Relaxed structures: CuMo on amorphous ZrO2

The learned potential PET-MAD made the oxide and the electrode by melting and quenching. DFT then relaxed the atoms toward forces of 0.1 eV/Å.

A periodic stack of oxide and electrode (Cu45Mo44O84Zr42), relaxed in r2SCAN:
215
Lattice="10.5 0 0 0 10.5 0 0 0 26.5963" pbc="T T T"
Zr 3.147 2.597 0.307
Zr 0.952 6.1 0.325
Zr 9.235 9.431 0.829
Zr 9.914 2.41 0.875
O 7.921 7.627 0.862
O 0.532 4.248 1.039
O 3.283 0.411 1.06
Zr 6.577 1.107 1.067
O 0.125 7.822 1.236
O 4.846 8.109 1.273
O 0.076 0.453 1.375
O 5.028 2.723 1.359
O 7.759 2.839 1.419
O 4.754 5.607 1.818
O 7.46 9.898 1.793
Zr 6.524 4.426 1.891
O 2.349 2.493 2.226
O 1.997 6.052 2.172
O 2.473 8.733 2.377
Zr 1.825 0.179 2.519
Zr 6.897 7.982 2.537
O 10.086 2.753 2.914
O 7.462 5.915 2.898
Zr 3.743 7.183 2.89
O 5.773 0.923 3.064
Zr 1.201 4.172 3.12
Zr 0.713 7.626 3.247
Zr 4.23 2.397 3.438
O 10.321 5.749 3.518
O 8.643 8.175 3.555
O 0.397 9.63 3.643
O 5.902 3.782 3.763
O 5.358 7.767 3.94
O 8.454 0.699 4.149
O 2.831 0.828 4.133
O 3.121 4.096 4.088
O 2.354 7.166 4.471
Zr 8.721 6.317 4.66
Zr 9.438 2.459 4.879
Zr 6.476 0.653 4.977
O 0.808 3.462 5.014
Zr 9.508 9.738 5.165
O 4.769 1.922 5.358
O 8.687 4.417 5.379
O 10.264 7.636 5.416
O 6.827 6.284 5.646
Zr 6.375 4.216 5.746
O 7.457 9.335 5.679
O 4.97 9.865 5.738
O 7.371 2.347 5.753
O 10.25 0.975 5.935
Zr 3.243 0.347 6.143
Zr 2.625 3.874 6.094
O 1.72 9.546 6.214
Zr 5.748 7.997 6.327
Zr 1.733 7.502 6.43
O 4.577 4.447 6.531
O 3.785 7.625 6.735
O 1.601 5.421 6.807
O 2.456 2.066 6.944
Cu 9.285 4.421 7.355
Cu 7.707 9.912 7.579
Cu 7.636 2.318 7.732
Cu 9.903 0.819 7.883
Cu 7.85 7.286 8.329
Cu 1.376 9.74 8.38
Cu 4.873 4.073 8.514
Cu 5.559 0.996 8.699
Mo 1.226 4.976 8.802
Mo 3.541 8.054 8.784
Cu 5.63 6.491 8.931
Mo 2.141 2.025 8.966
Mo 7.512 4.795 9.109
Cu 1.051 7.431 9.255
Mo 9.506 8.971 9.336
Mo 9.441 2.876 9.611
Mo 6.326 9.046 9.575
Mo 8.064 0.765 9.726
Mo 9.514 5.809 9.839
Mo 3.446 10.391 9.879
Mo 3.186 5.638 10.047
Cu 6.53 2.747 10.119
Mo 0.357 0.505 10.509
Mo 3.981 2.692 10.564
Cu 5.538 4.989 10.891
Mo 1.18 3.493 10.983
Mo 7.389 6.944 11.04
Mo 4.706 7.883 10.957
Mo 1.816 8.891 11.216
Mo 5.521 0.274 11.348
Cu 8.222 4.169 11.532
Cu 1.025 6.079 11.511
Mo 9.822 8.183 11.568
Cu 8.563 10.352 11.946
Mo 2.297 1.296 12.154
Cu 7.141 2.053 12.342
Mo 3.246 4.379 12.302
Mo 9.807 2.146 12.41
Cu 2.959 6.989 12.589
Mo 6.752 8.672 12.592
Cu 9.347 5.925 12.716
Mo 3.682 9.613 12.891
Cu 4.732 2.156 13.082
Cu 6.393 4.307 13.06
Cu 5.111 6.37 13.193
Mo 0.446 10.228 13.401
Mo 0.697 4.328 13.771
Mo 0.858 7.382 13.871
Cu 5.748 0.22 14.038
Cu 7.335 6.451 14.027
Cu 2.785 2.859 14.247
Mo 8.71 3.649 14.214
Mo 8.356 0.835 14.253
Mo 8.998 8.573 14.266
Cu 2.58 0.587 14.686
Cu 4.753 4.146 14.703
Cu 6.471 2.432 14.842
Mo 2.594 5.506 14.877
Cu 3.453 7.932 14.854
Cu 5.965 8.491 14.918
Mo 0.398 2.05 15.049
Cu 9.423 6.066 15.188
Cu 5.193 6.361 15.629
Mo 1.223 9.041 15.701
Cu 4.186 9.929 15.928
Mo 7.044 4.628 16.078
Mo 4.424 1.995 16.25
Mo 9.44 9.99 16.285
Mo 6.831 0.129 16.401
Mo 2.034 3.57 16.513
Cu 10.055 4.22 16.573
Cu 0.852 6.321 16.566
Mo 7.797 7.597 16.563
Mo 8.449 2.233 16.687
Cu 2.304 0.78 17.065
Cu 4.347 4.503 17.111
Cu 3.252 6.767 17.123
Cu 5.182 8.32 17.362
Cu 0.319 2.047 17.694
Mo 6.34 2.839 17.79
Cu 6 6.15 17.89
Cu 2.768 9.01 17.933
Cu 8.505 5.532 18.018
Mo 9.893 8.051 17.971
Cu 4.812 0.25 18.2
Cu 0.629 10.243 18.36
Cu 3.414 2.415 18.528
Mo 7.495 9.031 18.547
Mo 8.723 0.646 18.685
O 6.401 3.213 19.783
O 1.778 5.828 19.841
O 10.199 7.596 19.999
O 4.754 5.319 20.114
O 5.242 10.423 20.084
O 8.353 5.238 20.17
Zr 10.415 5.615 20.441
Zr 6.574 6.351 20.426
O 7.054 8.336 20.404
O 8.231 1.372 20.488
O 3.378 2.067 20.507
O 10.357 3.451 20.728
Zr 3.261 6.507 20.891
Zr 0.462 9.25 20.872
Zr 8.111 3.316 21.029
O 2.603 8.65 20.979
Zr 4.859 3.444 21.149
Zr 3.57 10.462 21.167
O 1.315 0.628 21.28
Zr 6.972 10.394 21.266
Zr 1.541 2.628 21.435
O 9.087 9.648 21.575
O 2.94 4.367 21.723
O 5.18 7.128 21.753
O 5.945 1.774 21.994
O 6.53 4.567 22.003
O 10.339 5.66 22.407
O 5.295 9.842 22.602
O 2.787 6.636 22.922
O 3.214 0.843 22.985
O 8.628 3.213 23.068
O 0.55 8.651 23.071
O 4.554 3.299 23.393
O 7.558 0.309 23.462
O 1.411 3.091 23.456
Zr 5.464 7.965 23.512
Zr 9.145 9.395 23.549
O 7.527 8.072 23.626
Zr 2.931 4.696 23.793
Zr 5.166 1.181 23.857
O 10.163 0.661 24.109
Zr 6.322 4.335 24.095
O 7.947 5.526 24.137
Zr 9.879 4.798 24.174
O 4.824 5.749 24.242
Zr 1.978 7.896 24.319
O 3.831 8.769 24.407
Zr 1.683 1.025 24.527
Zr 8.493 1.791 24.57
O 1.309 5.708 24.784
O 6.527 2.463 24.919
O 3.632 1.557 25.269
O 1.86 9.72 25.434
O 9.198 8.76 25.537
O 9.492 3.263 25.566
Zr 7.878 7.07 25.55
O 5.846 7.616 25.563
O 9.663 6.049 25.868
O 3.375 4.436 25.997
O 5.576 0.071 26.138
O 1.272 2.056 26.211
O 2.756 7.249 26.258
O 6.457 5.114 26.388
Zr 4.652 6.163 26.442
O 8.481 0.882 26.514
Zr 3.913 9.405 26.499

A periodic stack of oxide and electrode (Cu45Mo44O84Zr42), relaxed in r2SCAN:
215
Lattice="10.5 0 0 0 10.5 0 0 0 26.523" pbc="T T T"
Zr 2.001 2.94 0.083
Zr 6.609 5.75 0.326
O 3.037 1.117 0.486
Zr 9.332 3.293 0.487
Zr 7.243 0.887 0.572
O 0.667 4.417 0.88
O 0.102 7.145 1.019
Zr 9.145 8.69 1.22
O 0.203 1.977 1.321
O 2.781 6.282 1.292
O 8.616 5.085 1.381
O 7.795 2.706 1.678
Zr 1.984 8.289 1.734
O 3.445 3.256 1.919
O 0.39 9.595 1.973
O 5.779 1.129 2.096
O 8.419 0.109 2.172
O 5.877 5.189 2.162
Zr 3.795 1.304 2.424
O 3.417 9.561 2.43
Zr 0.225 5.619 2.512
O 8.283 7.668 2.64
Zr 3.759 5.121 2.681
Zr 10.436 0.852 2.968
Zr 7.556 4.335 3.129
O 1.899 1.312 3.439
O 1.309 7.255 3.385
O 6.264 9.432 3.506
O 1.824 4.718 3.582
Zr 7.088 0.886 3.814
O 4.222 6.94 3.788
O 9.402 4.936 3.907
O 8.972 1.97 3.981
O 6.348 2.99 3.996
Zr 4.422 8.963 4.144
O 4.332 0.785 4.453
Zr 7.56 8.114 4.456
O 4.161 4.364 4.686
O 7.157 5.854 4.79
O 8.277 9.897 4.948
O 0.197 0.182 5.13
O 9.849 7.625 5.14
O 2.696 9.192 5.199
Zr 2.24 0.736 5.409
Zr 1.419 7.473 5.438
Zr 2.131 4.277 5.564
Zr 5.093 6.067 5.686
O 5.673 8.074 5.654
O 6.93 1.518 5.839
O 0.858 2.634 5.785
Zr 5.317 2.784 5.808
O 0.599 5.575 5.941
Zr 9.373 1.885 6.012
Zr 9.046 5.761 6.045
O 3.236 2.516 6.303
O 3.027 6.246 6.279
O 8.018 7.686 6.605
Zr 9.492 9.207 6.635
O 8.979 3.784 6.69
O 5.705 4.431 6.896
O 0.97 8.671 7.028
O 8.658 0.457 7.285
Cu 6.393 0.779 7.725
Mo 1.518 2.162 7.835
Mo 6.295 7.92 7.803
Cu 4.019 1.494 8
Mo 3.617 6.969 8.384
Mo 1.266 10.305 8.438
Mo 9.638 3.477 8.646
Mo 5.756 5.786 8.573
Mo 4.424 9.564 8.559
Cu 1.059 7.504 8.688
Mo 9.578 0.857 9.024
Cu 1.492 4.68 9.084
Cu 9.674 6.03 9.123
Cu 9.639 8.666 9.545
Cu 7.361 9.79 9.629
Cu 3.36 3.151 9.714
Cu 7.542 2.394 9.764
Cu 7.612 7.34 9.891
Mo 5.416 1.14 10.178
Cu 7.838 4.769 10.197
Mo 0.955 2.268 10.262
Mo 2.889 0.459 10.352
Cu 5.505 3.857 10.39
Mo 5.221 8.546 10.504
Mo 3.628 5.838 10.564
Mo 2.629 8.521 10.813
Mo 1.225 6.417 10.935
Cu 0.401 10.257 11.044
Cu 10.041 4.306 11.146
Cu 6.216 6.087 11.436
Cu 9.18 1.834 11.473
Cu 9.23 6.694 11.54
Cu 8.791 9.136 11.728
Cu 2.192 4.076 11.781
Mo 6.949 0.454 12.025
Cu 6.853 3.055 12.112
Mo 4.139 2.181 12.177
Cu 4.438 7.396 12.669
Cu 6.735 8.347 12.681
Cu 4.628 4.756 12.761
Cu 8.073 5.051 12.801
Mo 2.131 0.475 12.893
Cu 0.544 2.661 12.853
Mo 0.768 8.304 12.96
Mo 4.637 10.132 12.972
Mo 9.992 0.195 13.524
Mo 0.119 5.229 13.495
Mo 2.394 6.211 13.528
Mo 8.675 2.378 14.004
Cu 6.295 6.407 13.995
Mo 8.956 7.618 13.963
Cu 5.953 1.779 14.083
Mo 2.933 3.271 14.167
Cu 6.434 4.086 14.318
Mo 7.574 10.185 14.447
Mo 2.118 9.12 14.929
Mo 4.685 8.447 15.073
Mo 0.996 1.799 15.238
Cu 4.359 5.533 15.175
Cu 8.343 5.471 15.234
Mo 3.803 0.954 15.287
Mo 0.565 6.667 15.426
Mo 7.139 8.044 15.849
Mo 10.036 9.349 15.783
Cu 9.938 3.886 15.874
Cu 4.975 3.198 16.048
Mo 1.937 4.6 16.035
Cu 7.41 3.041 16.226
Mo 9.135 1.212 16.266
Mo 6.24 0.433 16.428
Cu 6.347 5.323 16.598
Cu 2.881 7.026 16.591
Mo 1.751 0.406 17.148
Cu 9.243 7.078 17.064
Mo 3.93 9.466 17.231
Mo 2.828 2.722 17.358
Cu 5.091 7.201 17.548
Cu 1.045 8.314 17.646
Mo 7.983 9.479 17.625
Cu 3.952 5.086 17.672
Cu 0.324 5.392 17.824
Cu 0.131 2.768 17.892
Cu 8.492 4.529 17.861
Mo 4.72 1.366 18.182
Cu 7.285 6.704 18.337
Cu 10.171 0.238 18.516
Mo 5.995 3.488 18.497
Mo 7.913 2.079 18.638
O 4.35 9.997 19.3
Cu 1.678 1.698 19.399
O 7.822 8.375 19.435
O 0.476 5.779 19.746
O 1.34 8.273 19.74
Zr 2.423 6.422 19.787
Zr 9.765 7.831 20.168
Zr 5.939 8.914 20.178
O 9.688 9.997 20.195
O 5.552 4.116 20.332
O 8.765 2.412 20.481
Zr 2.711 9.685 20.639
Zr 3.792 3.064 20.721
Zr 9.836 4.297 20.682
O 8.722 6.091 20.863
O 3.561 7.692 20.918
O 2.895 4.865 21.031
O 2.547 1.314 21.129
O 6.963 10.438 21.087
Zr 6.944 3.022 21.408
O 6.183 7.36 21.459
O 5.213 1.986 21.815
O 4.586 9.653 21.852
Zr 8.844 10.422 21.947
O 1.172 6.557 22.1
O 9.601 8.491 22.126
O 0.55 3.592 22.259
O 1.559 9.79 22.32
O 8.543 4.114 22.382
Zr 7.524 6.064 22.602
O 7.636 1.719 22.942
O 6.169 4.409 22.905
Zr 4.593 7.695 22.878
Zr 5.841 0.426 23.016
O 10.162 1.107 23.033
Zr 1.688 1.47 23.04
O 3.109 3.135 23.045
Zr 1.984 4.94 22.991
Zr 0.867 8.141 23.346
O 7.518 9.738 23.603
O 3.889 5.706 23.745
O 9.012 6.519 23.798
Zr 9.233 2.748 23.9
O 6.328 7.089 23.944
O 2.861 7.943 24.01
O 5.056 9.294 24.232
Zr 4.89 3.65 24.304
O 2.699 0.515 24.366
O 5.213 1.642 24.584
O 1.309 5.87 24.779
O 0.849 2.61 24.962
O 0.004 8.266 25.106
O 9.282 4.357 25.24
Zr 6.875 8.693 25.174
Zr 9.916 6.343 25.547
Zr 3.2 6.511 25.641
O 8.434 1.954 25.694
O 3.33 4.19 25.749
O 6.219 4.245 25.737
Zr 3.803 10.165 25.707
O 5.123 6.928 26.281
O 8.02 7.231 26.338
O 8.275 9.787 26.302
O 2.803 8.531 26.431
O 5.784 10.068 26.443

A periodic stack of oxide and electrode (Cu45Mo44O84Zr42), relaxed in r2SCAN:
215
Lattice="10.5 0 0 0 10.5 0 0 0 26.3015" pbc="T T T"
O 2.63 2.241 0.119
Zr 7.301 9.565 0.102
O 5.354 5.408 0.227
O 9.129 3.371 0.266
Zr 3.63 4.181 0.265
Zr 7.236 2.281 0.371
O 1.376 8.295 0.47
O 5.131 2.511 0.587
O 0.548 0.874 0.825
O 9.336 8.992 0.82
O 8.3 0.723 1.132
O 2.587 5.755 1.05
O 5.821 0.191 1.247
O 7.723 5.978 1.208
O 3.116 10.439 1.405
O 10.397 5.958 1.636
Zr 5.691 6.865 1.606
O 0.916 3.449 1.71
O 4.274 8.252 1.927
O 7.044 8.411 2.009
Zr 2.172 1.776 2.203
O 7.215 3.244 2.232
Zr 9.313 4.026 2.288
Zr 2.117 8.77 2.258
Zr 9.717 0.143 2.428
O 3.536 3.674 2.391
Zr 8.885 7.307 2.424
Zr 1.888 5.035 2.908
Zr 5.042 9.936 3.004
O 1.326 0.133 3.147
Zr 5.428 2.729 3.148
O 10.435 8.632 3.129
O 9.682 2.156 3.241
O 2.073 7.045 3.342
O 3.923 1.201 3.369
O 5.651 6.209 3.443
O 8.476 5.469 3.472
O 6.333 1.034 3.841
O 0.16 4.518 4.055
O 3.317 9.205 4.15
O 8.745 10.271 4.178
O 1.936 2.458 4.302
O 8.48 7.571 4.622
O 6.029 9.107 4.649
O 5.316 3.463 4.947
O 2.739 5.191 4.861
Zr 2.349 0.342 5.081
Zr 10.495 2.602 5.144
Zr 6.244 7.119 5.08
Zr 9.301 5.636 5.32
Zr 2.567 7.332 5.29
Zr 7.211 0.11 5.436
Zr 10.034 8.997 5.358
O 0.326 0.648 5.568
O 0.385 6.93 5.66
Zr 3.251 3.574 5.982
O 8.925 3.685 5.968
O 4.447 7.112 5.96
O 1.611 9.068 5.998
O 7.24 5.662 6.122
O 3.398 1.527 6.333
O 7.283 1.803 6.616
O 1.24 3.521 6.646
O 8.549 9.492 6.615
Zr 6.61 3.794 6.709
O 4.691 4.154 7.262
Cu 4.5 8.137 7.648
Cu 4.069 0.109 7.666
Cu 0.185 6.961 7.683
Cu 8.159 6.598 7.929
Cu 7.024 8.882 7.87
Cu 6.261 0.844 8.115
Cu 2.254 1.619 8.224
Mo 8.662 2.267 8.335
Mo 2.036 9.069 8.417
Cu 9.662 9.195 8.416
Mo 0.37 3.536 8.476
Cu 4.091 4.336 9.099
Cu 1.897 5.777 9.124
Cu 7.878 4.587 9.216
Cu 6.034 6.95 9.166
Mo 0.029 1.123 9.551
Cu 4.397 1.885 9.571
Cu 9.865 5.737 9.562
Mo 5.271 9.511 9.644
Cu 7.826 10.407 9.67
Cu 0.5 7.781 9.978
Cu 8.246 7.84 10.031
Mo 2.717 0.093 10.248
Mo 6.882 2.521 10.191
Mo 3.213 7.811 10.186
Mo 1.977 3.186 10.402
Cu 5.941 5.061 10.613
Cu 9.871 9.542 10.978
Mo 9.701 3.573 11.218
Mo 3.405 5.41 11.361
Cu 8.051 5.85 11.444
Mo 8.702 1.277 11.583
Cu 4.692 3.2 11.578
Mo 5.633 0.595 11.721
Mo 1.052 5.904 11.664
Mo 5.661 7.653 11.657
Mo 0.923 1.135 11.925
Mo 7.47 9.291 12.121
Cu 1.345 8.651 12.212
Mo 3.712 9.569 12.312
Mo 7.268 3.375 12.504
Cu 3.231 1.767 12.756
Mo 9.509 7.585 12.898
Mo 1.396 3.749 12.985
Cu 5.505 5.211 12.997
Mo 3.52 7.102 13.246
Mo 9.397 4.995 13.549
Mo 9.96 10.171 13.604
Mo 7.284 0.776 13.806
Mo 7.229 6.967 13.83
Cu 5.195 2.7 14.009
Mo 9.546 2.505 14.081
Cu 5.585 8.985 14.156
Mo 3.334 4.718 14.312
Mo 1.034 6.725 14.264
Cu 2.364 9.216 14.501
Cu 4.084 0.493 14.605
Mo 1.15 1.222 14.614
Cu 7.067 4.684 14.833
Mo 8.175 9.032 15.108
Cu 7.215 2.573 15.495
Mo 5.071 6.122 15.537
Mo 0.982 4.404 15.66
Mo 9.034 6.378 15.738
Cu 3.063 2.539 15.778
Mo 0.227 8.778 15.837
Mo 6.221 0.334 16.109
Mo 2.745 7.088 16.157
Mo 8.895 0.804 16.269
Cu 5.209 3.424 16.373
Mo 9.207 3.816 16.447
Mo 4.35 8.996 16.504
Cu 2.419 0.207 16.579
Mo 6.635 7.809 16.702
Cu 0.884 2.206 17.021
Cu 3.309 4.723 17.187
Cu 6.809 5.085 17.227
Mo 0.744 6.267 17.388
Cu 4.358 1.281 17.556
Cu 0.277 0.029 17.73
Cu 7.073 2.244 17.877
Mo 9.367 8.331 18.006
Cu 1.926 8.734 17.988
Cu 4.642 6.801 18.056
Mo 7.299 9.796 18.075
Cu 8.893 5.663 18.269
Cu 9.475 1.892 18.641
Cu 0.197 3.948 18.633
Cu 7.032 6.873 19.029
O 1.22 5.749 19.318
Zr 4.306 9.466 19.481
O 4.209 1.042 19.582
O 6.549 2.956 19.624
O 3.688 4.241 19.574
O 2.269 9.484 19.798
O 6.393 9.725 19.938
O 9.956 8.518 20.018
Zr 4.649 2.76 20.413
Zr 3.016 5.966 20.355
O 4.43 7.471 20.371
Zr 0.601 10.269 20.457
Zr 10.41 6.578 20.707
Zr 7.588 4.138 20.843
O 6.792 6.02 20.782
Zr 8.01 8.927 20.899
O 1.294 1.57 21.192
O 9.461 4.866 21.195
O 1.671 7.314 21.546
Zr 0.156 3.191 21.639
O 1.47 4.721 21.7
O 8.996 10.453 21.689
O 6.012 3.721 22.027
O 9.063 7.431 22.07
O 3.925 5.502 22.179
O 3.631 10.046 22.229
O 3.705 2.576 22.264
Zr 5.589 6.664 22.325
O 8.807 2.681 22.373
O 1.061 9.865 22.401
O 6.742 8.572 22.559
O 6.422 0.994 22.699
Zr 2.368 0.996 22.974
Zr 2.223 8.31 23.228
Zr 8.391 0.939 23.373
O 4.29 7.923 23.356
Zr 5.25 9.807 23.408
Zr 2.498 4.586 23.476
Zr 5.479 2.691 23.647
O 1.268 2.785 23.593
O 7.024 6.062 23.65
Zr 8.646 7.601 24
O 4.222 1.125 24.235
O 2.177 6.461 24.267
O 0.255 8.04 24.466
O 4.107 3.972 24.567
O 8.691 9.589 24.575
O 10.044 1.21 24.721
O 2.079 10.142 24.69
O 6.901 3.528 24.963
O 9.38 5.997 25.146
O 7.018 0.919 25.153
O 5.248 9.502 25.4
O 1.504 4.44 25.475
Zr 7.374 5.437 25.593
O 7.21 7.655 25.605
Zr 0.17 9.814 25.561
Zr 0.525 2.643 25.868
Zr 0.847 6.43 25.956
Zr 4.258 0.628 26.236

A periodic stack of oxide and electrode (Cu45Mo44O84Zr42), relaxed in r2SCAN:
215
Lattice="10.5 0 0 0 10.5 0 0 0 26.6318" pbc="T T T"
O 5.878 3.668 0.028
Zr 7.605 4.923 0.007
O 2.262 5.362 0.048
Zr 7.101 8.37 -0.001
Zr 3.429 9.059 0.019
O 8.447 2.717 0.101
O 7.91 10.232 0.15
Zr 6.694 1.497 0.29
Zr 4.352 5.437 0.434
O 10.358 1.068 0.909
O 8.388 6.891 0.885
O 0.373 3.539 0.958
O 4.018 7.401 1.132
O 10.195 8.962 1.4
O 5.09 1.391 1.524
O 2.591 9.866 1.602
O 0.441 6.441 1.735
Zr 1.53 4.753 1.927
O 3.505 4.111 1.957
O 8.123 4.287 1.991
O 5.736 5.778 2.047
O 6.281 8.809 1.971
O 7.644 1.38 2.232
Zr 9.325 2.6 2.16
Zr 0.923 10.468 2.411
Zr 4.095 2.309 2.946
Zr 4.939 7.462 3.033
Zr 9.706 7.637 2.96
O 2.202 1.587 3.076
Zr 6.76 10.342 3.331
O 0.179 3.92 3.454
Zr 6.91 4.881 3.479
O 10.15 1.283 3.598
O 3.083 7.063 3.598
O 8.241 6.418 3.899
O 8.384 9.047 3.922
O 0.502 9.138 3.981
O 5.454 3.559 4.071
O 5.307 1.071 4.178
O 0.238 6.626 4.512
O 5.758 8.865 4.547
Zr 1.164 2.524 4.735
O 5.667 6.161 4.673
O 2.99 3.42 4.78
O 8.003 3.752 4.858
O 7.827 0.864 4.961
Zr 1.971 7.691 5.168
Zr 9.568 5.086 5.301
Zr 9.561 10.386 5.313
O 3.101 9.32 5.465
Zr 6.386 2.21 5.577
Zr 4.278 4.778 5.578
Zr 7.4 7.714 5.551
O 0.795 0.891 5.851
O 0.323 3.799 6.11
O 2.948 6.171 6.077
O 8.462 6.217 6.512
O 8.565 9.075 6.562
Zr 4.789 9.492 6.577
O 5.418 3.643 6.741
O 5.701 0.747 6.796
O 5.962 7.839 6.933
Cu 1.988 10.101 7.069
Cu 0.241 1.337 7.79
Cu 0.85 3.901 7.965
Cu 2.621 6.204 7.988
Cu 0.822 7.974 8.12
Cu 6.433 6.405 8.32
Cu 8.916 6.78 8.377
Mo 9.086 9.65 8.523
Cu 3.152 8.645 8.584
Cu 5.975 0.534 8.815
Cu 5.056 3.767 8.776
Mo 3.225 1.502 9.21
Cu 5.529 8.521 9.265
Mo 8.881 1.473 9.542
Mo 1.255 10.226 9.567
Mo 2.639 4.336 9.768
Cu 0.708 2.55 9.982
Mo 10.218 5.257 9.975
Cu 4.668 6.072 9.952
Cu 6.579 2.304 10.316
Mo 7.025 4.75 10.299
Mo 2.167 7.073 10.392
Mo 10.028 8.055 10.404
Mo 7.611 9.83 10.493
Mo 4.011 10.09 10.48
Mo 7.45 7.286 10.615
Mo 10.276 0.357 11.37
Mo 8.952 3.467 11.404
Mo 4.334 3.583 11.513
Mo 2.663 1.652 11.604
Mo 1.204 4.491 11.737
Cu 4.738 7.932 11.655
Mo 1.946 9.115 11.89
Cu 5.476 1.037 11.982
Cu 7.939 1.146 12.237
Mo 3.292 5.892 12.325
Mo 8.974 6.008 12.264
Mo 6.04 5.654 12.355
Mo 9.168 8.775 12.621
Cu 0.385 2.356 12.849
Cu 6.426 9.309 12.81
Cu 6.58 3.115 12.88
Mo 0.776 7.115 13.126
Cu 4.055 10.018 13.244
Cu 2.424 3.527 13.828
Cu 7.246 7.343 13.887
Cu 9.656 0.565 13.965
Cu 1.891 0.764 14.037
Cu 8.771 2.788 14.082
Cu 4.817 7.225 14.131
Mo 4.442 1.892 14.216
Mo 0.036 4.903 14.153
Cu 7.717 4.912 14.208
Cu 2.72 8.361 14.294
Mo 6.843 0.86 14.503
Mo 4.892 4.467 14.491
Cu 0.514 9.296 14.649
Cu 2.71 5.892 14.74
Cu 8.264 9.206 15.025
Cu 0.459 2.401 15.308
Mo 5.546 9.337 15.491
Mo 9.189 6.564 15.585
Mo 6.742 3.182 15.808
Mo 6.324 6.149 16.129
Mo 0.959 7.157 16.059
Mo 3.243 10.294 16.1
Mo 3.055 2.52 16.242
Mo 8.751 1.15 16.343
Cu 9.207 3.904 16.394
Mo 1.291 4.602 16.407
Mo 3.651 7.779 16.63
Cu 0.925 0.639 16.837
Cu 3.81 5.212 16.826
Cu 9.876 9.037 16.789
Mo 5.5 1.407 17.047
Mo 7.189 9.609 17.471
Cu 8.272 7.363 17.802
Cu 1.704 9.049 17.916
Cu 0.191 2.831 18.049
Mo 7.341 4.818 17.972
Mo 5.078 3.676 18.235
Cu 10.225 5.567 18.186
Cu 2.181 6.444 18.233
Mo 5.448 7.397 18.186
Mo 7.619 2.067 18.306
Cu 3.052 1.365 18.448
Mo 4.933 9.803 18.388
Cu 9.622 0.053 18.538
Cu 2.396 3.971 18.624
O 0.351 9.547 19.853
O 7.529 5.416 20
O 0.038 2.314 20.068
O 5.087 7.021 20.196
O 2.661 0.763 20.311
O 10.281 5.98 20.318
O 7.507 1.719 20.447
O 5.317 9.976 20.4
Zr 7.363 10.228 20.383
O 4.848 3.981 20.469
Zr 6.896 3.597 20.741
O 2.321 4.346 20.761
Zr 0.378 7.8 20.834
Zr 0.244 4.108 20.999
O 2.399 7.725 21.042
Zr 0.584 0.694 21.1
Zr 6.963 6.877 21.093
Zr 3.435 2.536 21.247
Zr 3.761 5.836 21.173
O 8.237 8.482 21.174
Zr 3.534 9.603 21.278
O 9.248 0.334 21.874
O 8.744 3.842 21.857
O 1.562 2.163 22.254
O 5.566 5.911 22.397
O 4.086 0.846 22.517
O 6.368 2.757 22.619
O 1.821 10.002 22.552
O 6.875 10.308 22.668
O 0.011 8.192 22.781
O 8.119 6.644 22.919
O 0.517 4.755 22.953
O 3.066 6.364 23.047
O 4.383 8.655 22.963
Zr 8.071 1.563 23.099
O 3.663 3.522 23.077
Zr 8.512 8.831 23.294
Zr 9.013 4.934 23.604
Zr 2.036 8.276 23.853
Zr 2.447 1.386 24.024
O 9.324 2.801 24.139
Zr 5.145 6.917 24.147
Zr 5.264 10.366 24.123
Zr 5.411 3.309 24.349
O 8.951 0.001 24.359
Zr 2.218 5.006 24.386
O 6.597 8.47 24.444
O 7.208 4.524 24.592
O 0.98 6.587 24.67
O 6.7 1.46 24.802
O 3.106 9.99 24.767
O 4.261 1.711 24.977
O 1.717 3.159 25.014
O 4.318 5.02 24.998
O 0.749 0.857 25.138
O 3.537 7.511 25.232
O 9.046 8.178 25.425
O 9.519 5.149 25.704
Zr 10.419 2.6 25.803
O 1.154 8.72 25.859
O 6.104 6.494 26.104
Zr 9.946 10.027 26.091
O 5.303 9.769 26.198
Zr 10.444 6.961 26.402
